Relaxed structures: P63/mmc BN(0001) on I4/mmm Rb2CaH4(001)

15 cells of BN(0001) on 4 of Rb2CaH4(001), with [25-70] along [010]; the film is strained by +0.8% and −3.0% in the plane and −0.3% along its normal. The learned potential PET-MAD placed the film on the substrate, for up to three pairs of terminations. DFT then relaxed up to 6 Å on each side of the interface, with the rest of the substrate held and the rest of the film rigid, and the same atoms of each slab alone.

The interface (90 B, 12 Ca, 48 H, 90 N and 24 Rb atoms), relaxed in r2SCAN+rVV10:
264
Lattice="8.918 0 0 0 8.918 0 0 0 53.76" pbc="T T F"
H 0 4.451 7.383
H 4.459 4.451 7.383
H 0 8.91 7.383
H 4.459 8.91 7.383
Rb 2.23 2.224 7.479
Rb 6.689 2.224 7.479
Rb 2.23 6.684 7.479
Rb 6.689 6.684 7.479
H 2.227 0.002 9.692
Ca 4.458 0.001 9.675
H 6.686 0.002 9.692
Ca 8.917 0.001 9.675
H 0.004 2.231 9.695
H 4.463 2.231 9.695
H 2.227 4.461 9.692
Ca 4.458 4.46 9.675
H 6.686 4.461 9.692
Ca 8.917 4.46 9.675
H 0.004 6.69 9.695
H 4.463 6.69 9.695
Rb 2.229 2.229 11.849
Rb 6.689 2.229 11.849
Rb 2.229 6.689 11.849
Rb 6.689 6.689 11.849
H 0 0 11.972
H 4.459 0 11.972
H 0 4.459 11.972
H 4.459 4.459 11.972
H 2.229 2.229 14.725
H 6.689 2.229 14.725
H 2.229 6.689 14.725
H 6.689 6.689 14.725
Rb 0 0 14.848
Rb 4.459 0 14.848
Rb 0 4.459 14.848
Rb 4.459 4.459 14.848
H 2.229 0 17.027
H 6.689 0 17.027
H 0 2.229 17.027
Ca 2.229 2.229 17.027
H 4.459 2.229 17.027
Ca 6.689 2.229 17.027
H 2.229 4.459 17.027
H 6.689 4.459 17.027
H 0 6.689 17.027
Ca 2.229 6.689 17.027
H 4.459 6.689 17.027
Ca 6.689 6.689 17.027
Rb 0 0 19.205
Rb 4.459 0 19.205
Rb 0 4.459 19.205
Rb 4.459 4.459 19.205
H 2.229 2.229 19.329
H 6.689 2.229 19.329
H 2.229 6.689 19.329
H 6.689 6.689 19.329
H 0 0 22.081
H 4.459 0 22.081
H 0 4.459 22.081
H 4.459 4.459 22.081
Rb 2.229 2.229 22.205
Rb 6.689 2.229 22.205
Rb 2.229 6.689 22.205
Rb 6.689 6.689 22.205
Ca 0.005 0 24.383
H 6.693 0.001 24.38
H 0.005 2.23 24.381
H 4.458 2.227 24.381
Ca 0.001 4.46 24.383
H 2.23 4.461 24.379
Ca 4.459 4.456 24.383
H 6.689 4.456 24.38
H 0 6.689 24.379
H 4.464 6.686 24.38
H 2.233 8.915 24.38
Ca 4.463 8.915 24.384
Rb 6.696 6.679 26.545
Rb 2.228 2.235 26.565
Rb 6.689 2.22 26.56
Rb 2.239 6.691 26.559
H 0.014 0.006 26.679
H 4.454 4.446 26.678
H 8.915 4.467 26.677
H 4.478 8.902 26.681
B 0.928 0.034 29.879
N 6.093 0.225 29.877
B 7.473 0.627 29.895
N 3.712 0.82 29.904
B 5.09 1.223 29.873
N 1.336 1.413 29.881
B 2.715 1.818 29.907
N 7.875 2.009 29.866
B 0.337 2.415 29.884
N 5.498 2.603 29.853
B 6.876 3.01 29.878
N 3.119 3.196 29.882
B 4.498 3.606 29.874
N 0.743 3.791 29.893
B 2.119 4.196 29.884
N 7.281 4.387 29.876
B 8.661 4.79 29.859
N 4.904 4.981 29.932
B 6.279 5.383 29.901
N 2.524 5.575 29.866
B 3.905 5.978 29.893
N 0.147 6.17 29.875
B 1.523 6.575 29.881
N 6.687 6.764 29.868
B 8.068 7.172 29.9
N 4.309 7.357 29.878
B 5.685 7.766 29.88
N 1.931 7.952 29.855
B 3.311 8.36 29.872
N 8.471 8.547 29.938
N 0.902 0.065 33.176
B 6.064 0.254 33.175
N 7.442 0.659 33.175
B 3.686 0.849 33.174
N 5.064 1.254 33.173
B 1.308 1.443 33.175
N 2.686 1.849 33.173
B 7.847 2.038 33.174
N 0.307 2.443 33.173
B 5.469 2.632 33.174
N 6.847 3.038 33.171
B 3.091 3.227 33.174
N 4.469 3.632 33.176
B 0.713 3.821 33.172
N 2.091 4.227 33.172
B 7.253 4.416 33.174
N 8.631 4.821 33.174
B 4.875 5.011 33.175
N 6.253 5.416 33.176
B 2.497 5.605 33.174
N 3.875 6.011 33.175
B 0.118 6.2 33.174
N 1.496 6.605 33.171
B 6.658 6.794 33.178
N 8.036 7.2 33.177
B 4.28 7.389 33.175
N 5.658 7.794 33.174
B 1.902 7.983 33.175
N 3.28 8.389 33.174
B 8.442 8.578 33.175
B 0.96 0.011 36.464
N 6.122 0.2 36.464
B 7.5 0.605 36.464
N 3.744 0.794 36.464
B 5.122 1.2 36.464
N 1.366 1.389 36.464
B 2.744 1.794 36.464
N 7.906 1.983 36.464
B 0.366 2.389 36.464
N 5.528 2.578 36.464
B 6.906 2.983 36.464
N 3.15 3.172 36.464
B 4.528 3.578 36.464
N 0.771 3.767 36.464
B 2.15 4.173 36.464
N 7.311 4.361 36.464
B 8.689 4.767 36.464
N 4.933 4.956 36.464
B 6.311 5.362 36.464
N 2.555 5.551 36.464
B 3.933 5.956 36.464
N 0.177 6.145 36.464
B 1.555 6.551 36.464
N 6.717 6.74 36.464
B 8.095 7.145 36.464
N 4.339 7.334 36.464
B 5.717 7.74 36.464
N 1.96 7.929 36.464
B 3.339 8.334 36.464
N 8.5 8.523 36.464
N 0.955 0.012 39.693
B 6.117 0.201 39.692
N 7.495 0.607 39.693
B 3.739 0.796 39.692
N 5.117 1.201 39.693
B 1.361 1.39 39.692
N 2.739 1.796 39.693
B 7.901 1.985 39.692
N 0.361 2.39 39.693
B 5.523 2.579 39.692
N 6.901 2.985 39.693
B 3.144 3.174 39.692
N 4.522 3.579 39.693
B 0.766 3.768 39.692
N 2.144 4.174 39.693
B 7.306 4.363 39.692
N 8.684 4.769 39.693
B 4.928 4.957 39.692
N 6.306 5.363 39.693
B 2.55 5.552 39.692
N 3.928 5.958 39.693
B 0.172 6.147 39.692
N 1.55 6.552 39.693
B 6.712 6.741 39.692
N 8.09 7.147 39.693
B 4.333 7.335 39.692
N 5.712 7.741 39.693
B 1.955 7.93 39.692
N 3.333 8.336 39.693
B 8.495 8.525 39.692
N 6.137 0.172 43.016
B 7.516 0.578 43.016
N 3.759 0.766 43.016
B 5.137 1.172 43.016
N 1.381 1.361 43.016
B 2.759 1.767 43.016
N 7.921 1.955 43.016
B 0.381 2.361 43.016
N 5.543 2.55 43.016
B 6.921 2.956 43.016
N 3.165 3.144 43.016
B 4.543 3.55 43.016
N 0.786 3.739 43.016
B 2.165 4.145 43.016
N 7.326 4.333 43.016
B 8.705 4.739 43.016
N 4.948 4.928 43.016
B 6.327 5.334 43.016
N 2.57 5.523 43.016
B 3.948 5.928 43.016
N 0.192 6.117 43.016
B 1.57 6.523 43.016
N 6.732 6.712 43.016
B 8.11 7.117 43.016
N 4.354 7.306 43.016
B 5.732 7.712 43.016
N 1.976 7.901 43.016
B 3.354 8.307 43.016
N 8.515 8.495 43.016
B 0.976 8.901 43.016
N 0.96 0.015 46.331
B 6.122 0.204 46.331
N 7.5 0.609 46.331
B 3.744 0.798 46.331
N 5.122 1.204 46.331
B 1.366 1.393 46.331
N 2.744 1.798 46.331
B 7.906 1.987 46.331
N 0.366 2.393 46.331
B 5.528 2.582 46.331
N 6.906 2.987 46.331
B 3.15 3.176 46.331
N 4.528 3.582 46.331
B 0.771 3.771 46.331
N 2.15 4.176 46.331
B 7.311 4.365 46.331
N 8.689 4.771 46.331
B 4.933 4.96 46.331
N 6.311 5.366 46.331
B 2.555 5.555 46.331
N 3.933 5.96 46.331
B 0.177 6.149 46.331
N 1.555 6.555 46.331
B 6.717 6.744 46.331
N 8.095 7.149 46.331
B 4.339 7.338 46.331
N 5.717 7.744 46.331
B 1.96 7.933 46.331
N 3.338 8.338 46.331
B 8.5 8.527 46.331

The strained slab of P63/mmc BN(0001) alone (90 B and 90 N atoms), relaxed in r2SCAN+rVV10:
180
Lattice="8.918 0 0 0 8.918 0 0 0 30.24" pbc="T T F"
B 0.957 0.018 6.867
N 6.119 0.207 6.869
B 7.498 0.612 6.867
N 3.741 0.801 6.869
B 5.119 1.207 6.868
N 1.363 1.396 6.869
B 2.741 1.801 6.867
N 7.903 1.99 6.869
B 0.363 2.396 6.867
N 5.524 2.585 6.869
B 6.903 2.99 6.867
N 3.146 3.179 6.869
B 4.525 3.585 6.867
N 0.768 3.774 6.869
B 2.147 4.179 6.867
N 7.308 4.369 6.87
B 8.687 4.774 6.867
N 4.93 4.963 6.869
B 6.308 5.368 6.867
N 2.552 5.557 6.87
B 3.931 5.963 6.867
N 0.174 6.152 6.869
B 1.552 6.557 6.867
N 6.713 6.747 6.869
B 8.092 7.152 6.867
N 4.336 7.341 6.869
B 5.714 7.747 6.867
N 1.957 7.936 6.87
B 3.336 8.341 6.867
N 8.497 8.53 6.87
N 0.917 0.041 10.174
B 6.079 0.229 10.174
N 7.457 0.635 10.174
B 3.7 0.824 10.175
N 5.079 1.23 10.174
B 1.322 1.419 10.175
N 2.7 1.824 10.174
B 7.862 2.013 10.175
N 0.322 2.419 10.174
B 5.484 2.607 10.175
N 6.862 3.013 10.174
B 3.106 3.202 10.174
N 4.484 3.608 10.174
B 0.728 3.797 10.174
N 2.106 4.202 10.174
B 7.267 4.391 10.174
N 8.646 4.797 10.174
B 4.89 4.986 10.175
N 6.268 5.391 10.174
B 2.511 5.58 10.175
N 3.889 5.986 10.174
B 0.133 6.175 10.174
N 1.511 6.581 10.174
B 6.673 6.769 10.175
N 8.051 7.175 10.174
B 4.295 7.364 10.175
N 5.673 7.77 10.174
B 1.917 7.958 10.175
N 3.295 8.364 10.174
B 8.457 8.553 10.175
B 0.926 0.039 13.505
N 6.087 0.228 13.505
B 7.466 0.634 13.505
N 3.709 0.823 13.505
B 5.087 1.228 13.505
N 1.331 1.417 13.505
B 2.709 1.823 13.505
N 7.871 2.012 13.505
B 0.331 2.417 13.505
N 5.493 2.606 13.505
B 6.871 3.012 13.505
N 3.115 3.201 13.505
B 4.493 3.607 13.505
N 0.737 3.795 13.505
B 2.115 4.201 13.505
N 7.277 4.39 13.505
B 8.655 4.795 13.505
N 4.898 4.984 13.505
B 6.276 5.39 13.505
N 2.52 5.579 13.505
B 3.898 5.985 13.505
N 0.142 6.173 13.505
B 1.52 6.579 13.505
N 6.682 6.768 13.505
B 8.06 7.174 13.505
N 4.304 7.363 13.505
B 5.682 7.768 13.505
N 1.926 7.957 13.505
B 3.304 8.363 13.505
N 8.466 8.552 13.505
N 0.92 0.041 16.734
B 6.082 0.23 16.734
N 7.46 0.635 16.734
B 3.704 0.824 16.734
N 5.082 1.23 16.734
B 1.326 1.419 16.734
N 2.704 1.824 16.734
B 7.866 2.013 16.734
N 0.326 2.419 16.734
B 5.488 2.608 16.734
N 6.866 3.013 16.734
B 3.11 3.202 16.734
N 4.488 3.608 16.734
B 0.732 3.797 16.734
N 2.11 4.202 16.734
B 7.271 4.391 16.734
N 8.649 4.797 16.734
B 4.893 4.986 16.734
N 6.271 5.392 16.734
B 2.515 5.58 16.734
N 3.893 5.986 16.734
B 0.137 6.175 16.734
N 1.515 6.581 16.734
B 6.677 6.769 16.734
N 8.055 7.175 16.734
B 4.299 7.364 16.734
N 5.677 7.77 16.734
B 1.921 7.959 16.734
N 3.299 8.364 16.734
B 8.46 8.553 16.734
B 0.941 0.011 20.058
N 6.103 0.2 20.058
B 7.481 0.606 20.058
N 3.724 0.795 20.058
B 5.103 1.201 20.058
N 1.346 1.389 20.058
B 2.725 1.795 20.058
N 7.886 1.984 20.058
B 0.346 2.39 20.058
N 5.508 2.578 20.058
B 6.886 2.984 20.058
N 3.13 3.173 20.058
B 4.508 3.579 20.058
N 0.752 3.768 20.058
B 2.13 4.173 20.058
N 7.292 4.362 20.058
B 8.67 4.768 20.058
N 4.913 4.957 20.058
B 6.292 5.362 20.058
N 2.535 5.551 20.058
B 3.914 5.957 20.058
N 0.157 6.146 20.058
B 1.535 6.551 20.058
N 6.697 6.74 20.058
B 8.075 7.146 20.058
N 4.319 7.335 20.058
B 5.697 7.741 20.058
N 1.941 7.929 20.058
B 3.319 8.335 20.058
N 8.481 8.524 20.058
N 0.926 0.043 23.372
B 6.087 0.232 23.373
N 7.466 0.638 23.372
B 3.709 0.827 23.373
N 5.087 1.232 23.372
B 1.331 1.421 23.373
N 2.709 1.827 23.372
B 7.871 2.016 23.373
N 0.331 2.421 23.372
B 5.493 2.61 23.373
N 6.871 3.016 23.372
B 3.115 3.205 23.373
N 4.493 3.611 23.372
B 0.737 3.8 23.373
N 2.115 4.205 23.372
B 7.277 4.394 23.373
N 8.655 4.8 23.372
B 4.898 4.989 23.373
N 6.276 5.394 23.372
B 2.52 5.583 23.373
N 3.898 5.989 23.372
B 0.142 6.178 23.373
N 1.52 6.583 23.372
B 6.682 6.772 23.373
N 8.06 7.178 23.372
B 4.304 7.367 23.373
N 5.682 7.772 23.372
B 1.926 7.961 23.373
N 3.304 8.367 23.372
B 8.466 8.556 23.373
